Relaxed point defects in CuLiO2La2Se2 (P4/nmm)

Each is one defect in a periodic cell, named by the atoms that it adds and removes. Nearby atoms may have rearranged, and its site needn't be the most stable one. Unless it was free, the lattice is the bulk crystal's, which may come from another functional.

Li in place of one O atom (Cu16La32Li17O31Se32, charge +2, atomic moments summing to 0.4 μB), loosely relaxed in r2SCAN:
128
Lattice="8.148 8.148 0 -8.148 8.148 0 0 0 17.8973" pbc="T T T"
Cu -0.976 5.102 0.006
Cu 3.057 5.121 0.019
Cu -3.016 7.166 0.006
Cu 1.038 7.158 0.01
Cu -1.033 9.161 0.036
Cu 3.042 9.164 0.028
Cu -3.015 11.166 0.007
Cu 1.041 11.185 0.01
Cu -0.97 13.222 0.006
Cu 3.061 13.216 0.019
Se -7.083 9.166 1.218
Se -3.027 5.093 1.474
Se 1.033 5.116 1.527
Se 1.015 9.17 1.514
Se 5.086 9.171 1.518
Se -3.027 13.244 1.471
Se 1.034 13.219 1.529
Se -3.042 9.167 1.568
La 3.125 3.171 3.047
La -5.024 7.016 3.047
La -1.055 3.091 3.142
La 7.093 7.095 3.141
La -0.988 7.139 3.182
La 3.059 7.148 3.156
La -0.987 11.195 3.183
La 3.059 11.187 3.157
Li 0.945 1.021 3.508
O 1.137 2.817 4.338
O -7.012 7.369 4.339
O -0.937 1.019 4.368
O -3.036 3.064 4.394
O -5.078 5.111 4.378
O -0.984 5.065 4.404
O 3.071 5.075 4.376
O 1.041 7.114 4.415
O 5.112 7.122 4.393
O -3.084 7.18 4.402
O -0.987 9.167 4.431
O 3.077 9.167 4.403
O -3.084 11.154 4.402
O 1.041 11.221 4.416
O -0.984 13.269 4.404
La -3.044 5.103 5.625
La 1.056 5.058 5.59
La 1.06 9.167 5.649
La 5.112 9.167 5.602
La -3.044 13.23 5.624
La 1.056 13.277 5.592
La -2.931 9.167 5.69
La 0.916 1.018 6.024
Se -1.002 3.052 7.416
Se -1.011 7.12 7.383
Se 3.075 7.11 7.376
Se -5.098 7.168 7.377
Se -5.098 11.165 7.377
Se -1.013 11.213 7.383
Se 3.076 11.226 7.38
Se -1.002 15.283 7.414
Li 1.038 7.126 8.949
Li 3.068 9.167 8.94
Li 1.037 11.208 8.95
Li 1.035 3.078 9.007
Li -5.084 5.096 8.955
Li -1.007 5.108 8.973
Li 3.064 5.091 8.952
Li -3.042 7.134 8.964
Li 5.083 7.126 8.97
Li -5.063 9.166 8.995
Li -0.999 9.167 8.958
Li 7.107 9.167 9.02
Li -3.042 11.199 8.964
Li 5.084 11.208 8.973
Li -1.007 13.227 8.972
Li 1.035 15.255 9.006
Se -3.047 5.099 10.481
Se 1.033 5.099 10.491
Se -7.12 9.166 10.475
Se -3.038 9.167 10.488
Se 1.035 9.166 10.472
Se 5.088 9.166 10.494
Se -3.048 13.235 10.478
Se 1.031 13.235 10.491
La -1.007 3.056 12.302
La -5.077 7.128 12.301
La -1.005 7.13 12.288
La 3.067 7.129 12.289
La -5.078 11.204 12.301
La -1.005 11.2 12.288
La 3.067 11.201 12.289
La -1.007 15.276 12.3
O -1.003 1.017 13.521
O -3.045 3.054 13.513
O 1.032 3.053 13.521
O -5.08 5.09 13.514
O -1.004 5.095 13.514
O 3.068 5.094 13.514
O -7.116 7.13 13.52
O -3.039 7.129 13.512
O 1.031 7.13 13.514
O 5.104 7.129 13.512
O -5.081 9.165 13.523
O -1.003 9.165 13.514
O 3.067 9.166 13.516
O -3.039 11.202 13.512
O 1.031 11.2 13.514
O -1.004 13.236 13.512
La -3.042 5.092 14.736
La 1.032 5.096 14.731
La -7.116 9.165 14.747
La -3.037 9.166 14.729
La 1.031 9.165 14.735
La 5.101 9.165 14.729
La -3.041 13.239 14.735
La 1.031 13.235 14.729
Se -1.019 3.069 16.441
Se -5.054 11.228 16.448
Se -1.023 15.259 16.443
Se -5.055 7.109 16.45
Se -0.998 7.136 16.467
Se 3.063 7.135 16.458
Se -0.997 11.193 16.468
Se 3.065 11.199 16.462
Cu 1.032 3.232 17.83
Cu -4.87 9.17 17.823
Cu 1.027 15.1 17.827
Cu 5.086 7.16 17.891
Cu 6.984 9.162 17.851
Cu 5.098 11.184 17.888

Li in place of one Se atom (Cu16La32Li17O32Se31, charge +1), loosely relaxed in r2SCAN:
128
Lattice="8.148 8.148 0 -8.148 8.148 0 0 0 17.8973" pbc="T T T"
Cu 1.018 11.253 -0.001
Cu -0.695 1.02 0.23
Cu 1.017 2.765 0.248
Cu -7.134 7.418 0.25
Cu -5.42 9.164 0.228
Se 1.017 5.043 1.439
Se -3.056 5.093 1.441
Se 5.091 5.093 1.441
Se -3.117 9.165 1.439
Se 1.018 9.165 1.411
Se 5.151 9.167 1.441
Se 1.018 13.289 1.436
Li 1.012 1.025 2.547
La -1.107 3.142 3.09
La 3.145 3.144 3.088
La -5.002 7.038 3.089
La 7.038 7.037 3.094
La -1.01 7.147 3.141
La 3.046 7.144 3.137
La -1.007 11.187 3.139
La 3.041 11.186 3.137
O -0.948 1.016 4.178
O 1.02 2.992 4.187
O -7.129 7.188 4.18
O -5.162 9.165 4.181
O -1.027 5.103 4.373
O 3.058 5.103 4.379
O -3.047 7.122 4.379
O 1.019 7.125 4.367
O 5.08 7.125 4.379
O -1.023 9.166 4.376
O 3.059 9.165 4.376
O -3.047 11.205 4.38
O 1.018 11.205 4.377
O 5.081 11.208 4.378
O -1.023 13.225 4.376
O 3.063 13.226 4.379
La -3.053 5.092 5.634
La 1.011 5.07 5.558
La -7.131 9.159 5.55
La -3.082 9.162 5.556
La 1.016 9.16 5.615
La 5.12 9.164 5.554
La -3.053 13.24 5.625
La 1.016 13.27 5.555
Se -1.004 3.039 7.345
Se -5.106 7.143 7.345
Se 7.14 7.141 7.342
Se -5.104 11.188 7.341
Se -1.022 7.128 7.379
Se 3.06 7.125 7.377
Se -1.022 11.206 7.376
Se 3.057 11.204 7.375
Li -1.012 1.016 8.928
Li 1.019 3.048 8.93
Li -1.012 5.09 8.929
Li 3.049 5.09 8.929
Li -7.131 7.134 8.93
Li -3.057 7.135 8.935
Li 1.019 7.125 8.939
Li 5.094 7.135 8.934
Li -5.098 9.166 8.929
Li -1.022 9.166 8.937
Li 3.059 9.165 8.937
Li -3.057 11.196 8.934
Li 1.018 11.205 8.94
Li 5.094 11.196 8.933
Li -1.013 13.241 8.93
Li 3.049 13.241 8.929
Se 1.019 1.017 10.478
Se -3.056 5.091 10.471
Se 1.02 5.079 10.477
Se 5.092 5.091 10.471
Se -3.068 9.167 10.482
Se 1.018 9.165 10.48
Se 5.104 9.165 10.479
Se 1.018 13.25 10.477
La -1.011 3.05 12.295
La 3.046 3.051 12.298
La -5.1 7.132 12.295
La -1.02 7.12 12.292
La 3.056 7.123 12.294
La -1.019 11.208 12.293
La 3.057 11.206 12.29
La -1.011 15.281 12.295
O -1.015 1.018 13.528
O 1.017 3.049 13.529
O -3.048 3.057 13.523
O -5.089 5.099 13.523
O -1.021 5.082 13.526
O 3.06 5.084 13.524
O -7.13 7.133 13.527
O -3.064 7.127 13.522
O 1.018 7.12 13.505
O 5.1 7.125 13.523
O -5.096 9.165 13.529
O -1.03 9.165 13.501
O 3.065 9.165 13.505
O -3.063 11.205 13.521
O 1.019 11.211 13.504
O -1.022 13.248 13.524
La -3.056 5.092 14.746
La 1.021 5.079 14.745
La 5.092 5.09 14.748
La -3.067 9.167 14.749
La 1.016 9.165 14.714
La 5.104 9.165 14.748
La 1.018 13.252 14.745
La -7.129 9.165 14.765
Se -1.003 7.144 16.402
Se 3.039 7.141 16.403
Se -1.004 11.189 16.403
Se 3.038 11.187 16.401
Se -0.985 3.027 16.559
Se 3.018 3.023 16.562
Se -5.131 7.156 16.562
Se -0.983 15.309 16.56
Cu -1.016 5.165 17.878
Cu 3.049 5.161 17.877
Cu -2.986 7.132 17.861
Cu 1.016 7.074 17.896
Cu 5.025 7.139 17.862
Cu -1.084 9.165 17.892
Cu 3.118 9.166 17.89
Cu -2.985 11.2 17.865
Cu 5.018 11.198 17.864
Cu -1.017 13.171 17.878
Cu 3.054 13.164 17.877

Li in place of one Se atom (Cu16La32Li17O32Se31, charge +3), loosely relaxed in r2SCAN:
128
Lattice="8.148 8.148 0 -8.148 8.148 0 0 0 17.8973" pbc="T T T"
Cu -1.044 5.223 0.037
Cu 3.077 5.22 0.037
Cu -2.94 7.083 0.007
Cu 1.016 7.085 0.011
Cu 4.976 7.088 0.008
Cu -1.075 9.167 0.035
Cu 3.109 9.167 0.035
Cu -2.938 11.244 0.014
Cu 1.016 11.247 0.012
Cu 4.971 11.241 0.011
Cu -1.05 13.099 0.055
Cu 3.083 13.096 0.052
Se 1.019 9.162 1.449
Se -3.053 5.09 1.499
Se 5.088 5.093 1.499
Se 1.018 5.13 1.615
Se -3.008 9.164 1.633
Se 5.049 9.164 1.626
Se 1.019 13.189 1.633
La -1.077 3.107 3.268
La -5.032 7.07 3.265
La -1.009 7.138 3.279
La 3.048 7.139 3.275
La -1.01 11.19 3.283
La 3.048 11.189 3.278
La -5.033 11.254 3.266
La -1.079 15.214 3.267
O -1.005 1.013 4.369
O 1.02 3.041 4.367
O -7.129 7.141 4.369
O -5.106 9.162 4.371
O -3.053 3.063 4.484
O -5.082 5.093 4.481
O -1.029 5.087 4.477
O 3.064 5.087 4.48
O -3.059 7.116 4.481
O 1.02 7.125 4.474
O 5.094 7.118 4.482
O -1.02 9.163 4.481
O 3.057 9.163 4.481
O -3.059 11.21 4.486
O 1.02 11.2 4.479
O -1.027 13.24 4.482
La 1.018 1.02 5.633
La -3.054 5.091 5.745
La 1.014 5.082 5.694
La -3.065 9.161 5.694
La 1.017 9.162 5.724
La 5.103 9.164 5.693
La -3.053 13.239 5.743
La 1.018 13.245 5.693
Se -1.009 3.043 7.425
Se 3.046 3.045 7.423
Se -5.103 7.14 7.422
Se -1.018 7.129 7.444
Se 3.057 7.129 7.443
Se 7.14 7.14 7.423
Se -1.019 11.203 7.444
Se 3.055 11.203 7.443
Li -1.009 1.019 8.958
Li 1.018 3.047 8.96
Li -1.011 5.092 8.953
Li 3.048 5.092 8.953
Li -7.129 7.139 8.959
Li -3.057 7.138 8.956
Li 1.019 7.132 8.969
Li 5.094 7.137 8.956
Li -5.102 9.167 8.957
Li -1.016 9.167 8.967
Li 3.053 9.167 8.966
Li -3.056 11.197 8.957
Li 1.018 11.202 8.969
Li 5.093 11.197 8.957
Li -1.011 13.242 8.953
Li 3.048 13.242 8.952
Se 1.019 1.019 10.496
Se -3.057 5.095 10.474
Se 1.018 5.092 10.487
Se 5.091 5.094 10.474
Se -3.059 9.168 10.488
Se 1.018 9.167 10.496
Se 5.094 9.168 10.488
Se 1.019 13.243 10.486
La -1.03 3.072 12.199
La 3.064 3.071 12.203
La -5.084 7.119 12.205
La -1.02 7.131 12.226
La 3.054 7.131 12.225
La 7.117 7.121 12.202
La -1.02 11.208 12.226
La 3.054 11.207 12.225
O 1.016 3.07 13.436
O -5.083 9.169 13.436
O 7.116 9.171 13.435
O 1.016 15.271 13.436
O -3.051 3.066 13.479
O -5.086 5.1 13.483
O -1.028 5.089 13.482
O 3.062 5.09 13.482
O -3.063 7.125 13.481
O 1.017 7.132 13.462
O 5.096 7.125 13.479
O -1.019 9.169 13.463
O 3.053 9.169 13.462
O -3.062 11.214 13.48
O 1.017 11.204 13.463
O -1.028 13.25 13.481
La 1.016 1.024 14.544
La 1.018 5.114 14.638
La -3.039 9.169 14.638
La 5.071 9.169 14.637
La 1.017 13.225 14.635
La -3.057 5.095 14.683
La 5.09 5.096 14.682
La 1.017 9.167 14.677
Se -1.009 7.144 16.404
Se 3.045 7.141 16.404
Se -1.009 11.193 16.403
Se 3.042 11.191 16.403
Se -0.962 2.992 16.557
Se -5.167 7.198 16.577
Se -5.155 11.137 16.573
Se -0.949 15.345 16.578
Cu 1.011 3.687 17.702
Li -7.115 9.109 17.692
Cu -4.426 9.17 17.713
Cu 6.473 9.173 17.71
Cu 1.014 14.591 17.702

Li in place of one Se atom (Cu16La32Li17O32Se31, charge -1, atomic moments summing to 1.1 μB), loosely relaxed in r2SCAN:
128
Lattice="8.148 8.148 0 -8.148 8.148 0 0 0 17.8973" pbc="T T T"
Cu -1.013 9.163 0.008
Cu 3.045 9.17 0.008
Cu -0.765 1.008 0.331
Cu 1.007 2.767 0.282
Cu -7.125 7.413 0.282
Cu -5.351 9.173 0.329
Se -3.056 5.088 1.43
Se 1.022 5.135 1.447
Se -3.026 9.167 1.442
Se 5.059 9.16 1.442
Se -3.055 13.238 1.44
Se 1.015 13.195 1.446
Se 1.016 9.164 1.465
Li 1.017 1.017 2.03
La -1.069 3.102 3.071
La -5.043 7.077 3.071
La -1.011 7.141 3.131
La 3.046 7.141 3.133
La 7.079 7.079 3.074
La -5.044 11.249 3.068
La -1.011 11.188 3.133
La 3.047 11.188 3.128
O -0.993 1.018 4.26
O 1.018 3.025 4.255
O -7.129 7.155 4.254
O -5.119 9.164 4.261
O -1.023 5.102 4.368
O 3.057 5.101 4.371
O -3.046 7.123 4.37
O 1.018 7.132 4.38
O 5.081 7.125 4.372
O -1.016 9.165 4.383
O 3.052 9.165 4.385
O -3.048 11.204 4.373
O 1.019 11.196 4.383
O 5.081 11.206 4.373
O -1.021 13.226 4.37
O 3.059 13.225 4.37
La 1.014 5.072 5.546
La -7.132 9.161 5.517
La -3.078 9.161 5.547
La 5.116 9.164 5.549
La 1.017 13.261 5.545
La -3.054 5.094 5.592
La 5.094 5.093 5.589
La 1.016 9.162 5.606
Se -1.012 3.047 7.378
Se -5.099 7.137 7.378
Se -1.02 7.129 7.394
Se 3.057 7.127 7.395
Se 7.134 7.134 7.379
Se -5.097 11.197 7.377
Se -1.02 11.203 7.394
Se 3.056 11.203 7.393
Li -1.015 1.017 8.938
Li 1.019 3.05 8.94
Li -1.015 5.091 8.937
Li 3.052 5.091 8.938
Li -7.13 7.133 8.94
Li -3.056 7.132 8.942
Li 1.018 7.125 8.945
Li 5.093 7.132 8.943
Li -5.096 9.166 8.938
Li -1.023 9.166 8.942
Li 3.059 9.166 8.942
Li -3.056 11.199 8.943
Li 1.018 11.206 8.945
Li 5.093 11.2 8.942
Li -1.015 13.24 8.938
Li 3.052 13.241 8.936
Se 1.019 1.018 10.494
Se -3.056 5.092 10.482
Se 1.018 5.083 10.489
Se 5.092 5.092 10.482
Se -3.065 9.165 10.494
Se 1.018 9.165 10.489
Se 5.101 9.167 10.494
Se 1.019 13.248 10.489
La -1.01 3.054 12.326
La 3.046 3.053 12.327
La -5.101 7.131 12.326
La -1.017 7.125 12.311
La 3.054 7.126 12.313
La -1.018 11.207 12.313
La 3.054 11.207 12.312
La -1.009 15.28 12.325
O -1.013 1.019 13.545
O 1.018 3.048 13.545
O -3.054 3.053 13.524
O -5.091 5.092 13.524
O -1.02 5.093 13.526
O 3.057 5.093 13.523
O -7.13 7.138 13.544
O -3.057 7.132 13.524
O 1.018 7.127 13.519
O 5.095 7.132 13.523
O -5.099 9.166 13.544
O -1.028 9.165 13.52
O 3.064 9.167 13.52
O -3.058 11.201 13.524
O 1.018 11.206 13.519
O -1.02 13.24 13.524
La 1.018 9.167 14.744
La 1.019 1.018 14.823
La -3.057 5.092 14.771
La 1.02 5.082 14.769
La 5.091 5.092 14.769
La -3.069 9.167 14.78
La 5.104 9.166 14.78
La 1.018 13.252 14.77
Se -1.012 7.139 16.416
Se 3.046 7.147 16.41
Se -1.012 11.186 16.411
Se 3.047 11.193 16.416
Se -1.008 3.052 16.477
Se 3.047 3.058 16.483
Se -5.104 7.133 16.477
Se -1.011 15.276 16.483
Cu -0.997 5.101 17.882
Cu 3.048 5.124 17.88
Cu -3.056 7.146 17.867
Cu 1.02 7.129 17.884
Cu 5.075 7.136 17.866
Cu -3.043 11.189 17.866
Cu 1.015 11.198 17.884
Cu 5.09 11.178 17.866
Cu -1.009 13.211 17.879
Cu 3.035 13.229 17.882

Li in place of one Se atom (Cu16La32Li17O32Se31, charge -3), loosely relaxed in r2SCAN:
128
Lattice="8.148 8.148 0 -8.148 8.148 0 0 0 17.8973" pbc="T T T"
Cu 0.973 2.808 0.517
Cu -7.147 7.403 0.487
Cu -5.376 9.206 0.532
Cu -0.769 1.028 0.57
Se -3.053 5.088 1.403
Se -2.955 9.159 1.427
Se 4.978 9.158 1.429
Se -3.052 13.236 1.404
Se 1.024 5.236 1.46
Se 1.015 9.166 1.496
Se 1.021 13.1 1.461
Li 1.018 1.016 2.055
La 3.086 3.089 3.044
La -5.065 7.098 3.03
La 7.097 7.096 3.046
La -1.054 3.09 3.054
La -1.008 7.144 3.103
La 3.043 7.145 3.104
La -1.009 11.184 3.109
La 3.044 11.184 3.106
O -0.998 1.018 4.291
O 1.018 3.033 4.287
O -7.128 7.154 4.28
O -5.118 9.164 4.285
O -1.021 5.117 4.37
O 3.053 5.113 4.37
O -3.043 7.129 4.361
O 1.017 7.143 4.389
O 5.071 7.128 4.366
O -1.014 9.161 4.384
O 3.046 9.163 4.388
O -3.039 11.202 4.365
O 1.019 11.188 4.385
O 5.069 11.203 4.369
O -1.019 13.219 4.365
O 3.055 13.224 4.363
La 1.015 1.019 5.518
La 1.014 5.077 5.53
La -3.078 9.167 5.526
La 5.112 9.166 5.531
La 1.015 13.251 5.52
La -3.057 5.092 5.556
La 1.013 9.17 5.594
La -3.055 13.237 5.552
Se -1.013 3.048 7.385
Se 3.052 3.051 7.383
Se -5.099 7.135 7.381
Se -1.023 7.125 7.405
Se 3.06 7.124 7.404
Se -1.024 11.205 7.404
Se 3.06 11.207 7.404
Se -1.014 15.28 7.382
Li -1.014 1.017 8.928
Li -3.051 3.054 8.935
Li 1.019 3.05 8.932
Li -5.093 5.096 8.93
Li -1.017 5.087 8.931
Li 3.056 5.088 8.931
Li -7.13 7.132 8.931
Li -3.06 7.129 8.935
Li 1.019 7.121 8.936
Li 5.097 7.128 8.935
Li -5.096 9.166 8.928
Li -1.026 9.165 8.932
Li 3.064 9.166 8.931
Li -3.059 11.201 8.935
Li 1.018 11.21 8.935
Li -1.017 13.242 8.93
Se -3.055 5.091 10.467
Se 1.02 5.08 10.472
Se -7.129 9.165 10.48
Se -3.069 9.165 10.474
Se 1.02 9.165 10.466
Se 5.106 9.163 10.474
Se -3.055 13.238 10.467
Se 1.019 13.253 10.472
La -1.007 3.047 12.335
La 3.047 3.048 12.335
La -5.1 7.135 12.336
La -1.014 7.131 12.3
La 3.053 7.13 12.302
La -1.014 11.198 12.299
La 3.054 11.2 12.3
La -1.008 15.282 12.335
O -1.006 1.016 13.54
O 1.02 3.043 13.537
O -1.012 5.103 13.486
O 3.053 5.102 13.487
O -7.128 7.138 13.535
O -3.046 7.135 13.489
O 1.019 7.129 13.505
O 5.085 7.135 13.488
O -5.102 9.165 13.541
O -1.021 9.165 13.51
O 3.06 9.166 13.507
O -3.045 11.194 13.49
O 1.019 11.2 13.507
O 5.085 11.195 13.49
O -1.013 13.226 13.484
O 3.053 13.227 13.486
La 1.021 9.163 14.746
La -3.055 5.092 14.761
La 1.021 5.081 14.773
La -3.069 9.163 14.781
La 5.106 9.164 14.778
La -3.054 13.239 14.76
La 1.019 13.25 14.772
La -7.127 9.163 14.862
Se -1.038 3.092 16.366
Se 3.089 3.092 16.372
Se -5.071 7.083 16.371
Se -1.01 7.135 16.408
Se 3.052 7.138 16.405
Se -1.012 11.189 16.409
Se 3.056 11.19 16.409
Se -1.044 15.23 16.367
Cu -3.103 7.165 17.85
Cu -2.993 3.006 17.86
Cu -0.961 5.032 17.881
Cu 3.008 5.049 17.873
Cu 1.021 7.189 17.85
Cu 5.14 7.162 17.853
Cu -0.961 9.163 17.89
Cu 2.989 9.165 17.887
Cu 1.022 11.148 17.851
Cu -3.103 11.155 17.859
Cu -0.959 13.288 17.877
Cu 3 13.285 17.877

Li in place of one Se atom (Cu16La32Li17O32Se31, charge +2, atomic moments summing to 0.3 μB), loosely relaxed in r2SCAN:
128
Lattice="8.148 8.148 0 -8.148 8.148 0 0 0 17.8973" pbc="T T T"
Cu -1.035 5.206 0.031
Cu 3.071 5.203 0.029
Cu -2.95 7.099 0.008
Cu 1.018 7.107 0.015
Cu 4.987 7.102 0.009
Cu -1.058 9.168 0.028
Cu 3.09 9.166 0.028
Cu -2.95 11.235 0.008
Cu 1.016 11.229 0.014
Cu 4.982 11.229 0.01
Cu -1.043 13.121 0.034
Cu 3.075 13.119 0.035
Li -7.119 9.128 0.18
Se -3.056 5.092 1.486
Se 5.091 5.093 1.487
Se 1.018 9.166 1.46
Se 1.021 5.147 1.579
Se -3.001 9.167 1.602
Se 5.037 9.164 1.6
Se 1.017 13.177 1.591
La -1.046 3.081 3.217
La 3.083 3.083 3.219
La -5.063 7.097 3.224
La -1.011 7.135 3.241
La 3.047 7.134 3.244
La -1.012 11.194 3.241
La 3.049 11.193 3.243
La -1.048 15.245 3.223
O -1.011 1.017 4.374
O 1.018 3.046 4.375
O -3.051 3.057 4.444
O -5.087 5.092 4.443
O -1.023 5.086 4.44
O 3.06 5.087 4.441
O -7.13 7.134 4.373
O -3.058 7.122 4.443
O 1.017 7.129 4.449
O 5.095 7.123 4.443
O -5.101 9.165 4.373
O -3.059 11.205 4.445
O -1.024 13.24 4.443
O -1.019 9.165 4.454
O 3.055 9.164 4.454
O 1.018 11.2 4.454
La -7.129 9.161 5.616
La -3.055 5.091 5.686
La 1.019 5.081 5.661
La 5.091 5.092 5.687
La -3.069 9.162 5.665
La 1.018 9.162 5.698
La 5.103 9.162 5.665
La 1.019 13.252 5.663
Se -1.011 3.048 7.42
Se 3.049 3.049 7.419
Se -5.099 7.135 7.419
Se -1.022 7.124 7.434
Se 3.058 7.125 7.435
Se 7.135 7.135 7.418
Se -1.021 11.205 7.432
Se 3.058 11.205 7.433
Li -1.013 1.018 8.955
Li 1.018 3.05 8.959
Li -1.015 5.09 8.955
Li 3.052 5.09 8.955
Li -7.13 7.136 8.957
Li -3.058 7.133 8.958
Li 1.018 7.129 8.964
Li 5.094 7.133 8.958
Li -5.099 9.166 8.955
Li -1.019 9.166 8.96
Li 3.055 9.166 8.96
Li -3.058 11.2 8.957
Li 1.018 11.203 8.963
Li 5.094 11.2 8.958
Li -1.016 13.242 8.954
Li 3.052 13.242 8.954
Se 1.018 1.019 10.502
Se -3.056 5.092 10.493
Se 1.018 5.09 10.501
Se 5.092 5.093 10.493
Se -3.059 9.167 10.5
Se 1.018 9.167 10.5
Se 5.094 9.167 10.501
Se 1.018 13.244 10.499
La -1.023 3.061 12.24
La 3.057 3.061 12.24
La -5.091 7.126 12.238
La -1.019 7.13 12.246
La 3.056 7.129 12.245
La 7.126 7.127 12.238
La -1.021 11.207 12.243
La 3.055 11.205 12.245
O -3.053 3.062 13.497
O 1.017 3.063 13.476
O -5.088 5.098 13.5
O -1.025 5.09 13.5
O 3.06 5.09 13.5
O -3.061 7.124 13.497
O 1.018 7.13 13.48
O 5.096 7.124 13.497
O -5.088 9.167 13.474
O -1.018 9.168 13.478
O 3.054 9.167 13.479
O 7.123 9.167 13.474
O -3.06 11.211 13.496
O 1.017 11.204 13.477
O -1.024 13.246 13.498
O 1.017 15.272 13.476
La 1.017 1.021 14.626
La -3.056 5.093 14.704
La 1.017 5.109 14.672
La 5.092 5.093 14.703
La -3.04 9.168 14.666
La 1.017 9.167 14.693
La 5.076 9.168 14.668
La 1.017 13.224 14.669
Se -1.006 7.145 16.409
Se 3.045 7.142 16.407
Se -1.008 11.191 16.405
Se 3.04 11.189 16.406
Se -0.98 3.015 16.536
Se 3.013 3.014 16.534
Se -5.142 7.179 16.545
Se 7.173 7.176 16.544
Cu 1.016 3.598 17.73
Cu -4.499 9.174 17.72
Cu 6.547 9.173 17.725
Cu 1.015 14.686 17.717

Li in place of one Se atom (Cu16La32Li17O32Se31, charge -2, atomic moments summing to 0.6 μB), relaxed in r2SCAN:
128
Lattice="8.148 8.148 0 -8.148 8.148 0 0 0 17.8973" pbc="T T T"
Cu 0.97 2.768 0.384
Cu -7.131 7.431 0.361
Cu -0.791 1.007 0.514
Cu -5.351 9.202 0.482
Se -3.055 5.089 1.415
Se 1.02 5.14 1.425
Se 5.092 5.091 1.416
Se -2.938 9.163 1.433
Se 4.96 9.164 1.434
Se 1.019 13.196 1.426
Se 1.013 9.167 1.477
Li 1.018 1.016 2.034
La -5.037 7.105 3.049
La -1.079 3.077 3.063
La -1.007 7.14 3.114
La 3.04 7.142 3.118
La 7.069 7.105 3.059
La -5.039 11.228 3.057
La -1.009 11.19 3.113
La 3.04 11.189 3.116
O -7.131 7.173 4.244
O -1.013 1.017 4.297
O 1.016 3.012 4.251
O -5.104 9.165 4.287
O -1.023 5.102 4.364
O 3.055 5.102 4.363
O -3.034 7.127 4.366
O 1.015 7.13 4.376
O 5.066 7.129 4.372
O -1.01 9.165 4.383
O 3.043 9.166 4.385
O -3.034 11.203 4.369
O 1.015 11.202 4.375
O 5.064 11.204 4.373
O -1.022 13.23 4.363
O 3.056 13.232 4.358
La 1.018 1.017 5.521
La 1.016 5.063 5.526
La -3.069 9.165 5.545
La 1.018 13.27 5.521
La -3.061 5.093 5.572
La 5.089 5.091 5.573
La 1.016 9.166 5.593
La 5.098 9.165 5.554
Se -1.012 3.05 7.378
Se 3.052 3.051 7.378
Se -5.099 7.134 7.377
Se -1.019 7.127 7.392
Se 3.056 7.125 7.395
Se -1.019 11.204 7.391
Se 3.054 11.205 7.393
Se -1.013 15.279 7.378
Li -1.013 1.017 8.929
Li -3.054 3.054 8.936
Li 1.019 3.051 8.934
Li -1.016 5.09 8.931
Li 3.055 5.089 8.933
Li -7.13 7.13 8.935
Li -3.057 7.128 8.936
Li 1.018 7.123 8.938
Li 5.095 7.127 8.936
Li -5.096 9.166 8.929
Li -1.022 9.165 8.933
Li 3.059 9.165 8.934
Li -3.056 11.201 8.936
Li 1.018 11.208 8.937
Li -1.015 13.24 8.931
Li 3.053 13.241 8.932
Se -3.055 5.09 10.476
Se 1.02 5.082 10.479
Se -7.128 9.164 10.483
Se -3.064 9.165 10.477
Se 1.019 9.166 10.48
Se 5.102 9.164 10.477
Se -3.052 13.237 10.476
Se 1.019 13.245 10.482
La -1.012 3.047 12.327
La -5.094 7.134 12.327
La -1.02 7.127 12.307
La 3.064 7.126 12.306
La -5.095 11.193 12.325
La -1.021 11.203 12.309
La 3.062 11.206 12.31
La -1.012 15.282 12.326
O -1.009 1.016 13.539
O 1.02 3.047 13.536
O -1.012 5.094 13.507
O 3.055 5.093 13.507
O -7.128 7.134 13.538
O -3.05 7.131 13.507
O 1.021 7.128 13.508
O 5.091 7.131 13.508
O -5.098 9.164 13.54
O -1.017 9.164 13.514
O 3.059 9.165 13.512
O -3.051 11.198 13.506
O 1.02 11.202 13.509
O 5.092 11.199 13.508
O -1.012 13.235 13.508
O 3.054 13.236 13.51
La 1.02 9.165 14.749
La -3.052 5.091 14.761
La 1.021 5.083 14.772
La -7.128 9.165 14.835
La -3.063 9.165 14.776
La 5.104 9.165 14.775
La -3.054 13.237 14.76
La 1.02 13.246 14.774
Se -1.022 3.056 16.416
Se -5.084 7.122 16.42
Se -1.01 7.131 16.412
Se 3.051 7.131 16.409
Se 7.123 7.123 16.419
Se -5.079 11.207 16.418
Se -1.011 11.2 16.412
Se 3.051 11.197 16.412
Cu -3.01 3.018 17.859
Cu -1 5.049 17.871
Cu -5.11 5.122 17.869
Cu 3.039 5.06 17.867
Cu -3.089 7.159 17.856
Cu 1.021 7.157 17.868
Cu 5.131 7.159 17.859
Cu -0.962 9.165 17.878
Cu 2.984 9.165 17.876
Cu -3.092 11.165 17.861
Cu 1.021 11.182 17.869
Cu -0.999 13.272 17.87
